Crystal record: Ni7Pt2 (P-31m)

Ni7Pt2 was built from Ni7Au2 (P-31m; itself a constructed crystal) by replacing Au by Pt.

The geometry is from PBEsol (VASP, 450 eV cutoff) under symmetry constraints. Single-point runs followed with r2SCAN (Quantum ESPRESSO). Values from the machine-learned potential MACE-MPA-0 and GAM (VASP) follow a separate relaxation.

Computing times, on virtual CPUs of a shared AMD EPYC server
Method | k-points | One run
PBEsol (VASP) | 9×9×6 | not given
GAM (VASP) | 9×9×6 | not given
r2SCAN (Quantum ESPRESSO) | 9×9×6 | 20 min on 16 CPUs
MACE-MPA-0 | n/a | under 1 s on 1 CPU
PBEsol+DMFT (w2dynamics) | 10×10×6 | not given
One run is the wall time to compute the 9-atom cell from scratch, at fixed geometry with those k-points, plus any analysis of its bands, orbitals and charges, which differs between methods. DMFT's k-points and times are for primitive cells, which can have fewer atoms, and one run covers its bands and all the iterations of its loop.

GAM is a nonseparable gradient functional of the Minnesota family, made for molecules, including those with transition metals. The density of states is a broadened average over interpolated bands, and can be 20% or more from the value at the Fermi level itself. Bulk Ni7Pt2 was computed with parallel spins. At its relaxed geometry under PBEsol, one antiparallel start ends about 50 meV per magnetic atom higher, and no other order was tried.

The crystal is trigonal (P-31m). Its primitive cell in POSCAR format:
Ni7Pt2
1.0
4.4337 0 0
-2.2168 3.8397 0
0 0 6.1492
Ni Pt
7 2
Direct
0 0 0
0.3294 0 0.3433
0.6706 0 0.6567
0 0.3294 0.3433
0 0.6706 0.6567
0.6706 0.6706 0.3433
0.3294 0.3294 0.6567
0.3333 0.6667 0
0.6667 0.3333 0

At 0 K, MACE-MPA-0 finds no imaginary vibration in a supercell of 72 atoms.

Property | Method and value
Formation energy (eV/atom) | PBEsol gives −0.003, MACE-MPA-0 gives −0.008, GAM gives 0.000
Spin moment per atom (μB) | PBEsol gives 0.55, r2SCAN gives 0.65, GAM gives 0.64
Volume per atom (Å³) | PBEsol gives 11.63, MACE-MPA-0 gives 12.21, GAM gives 12.34
Bulk modulus (GPa) | MACE-MPA-0 gives 214
Density of states at E_F (states/eV per atom) | PBEsol gives 1.66, r2SCAN gives 1.33, GAM gives 1.78

It has no band gap in PBEsol, and the states at the Fermi level are mainly Ni d. Dynamical mean-field theory (PBEsol+DMFT in w2dynamics; U = 8.5 eV and J = 0.93 eV on Ni d) describes the paramagnet at 600 K. Such results depend on U and J. The paramagnet is a Fermi liquid. It has a mass enhancement of 2.2 and no large unscreened d moment.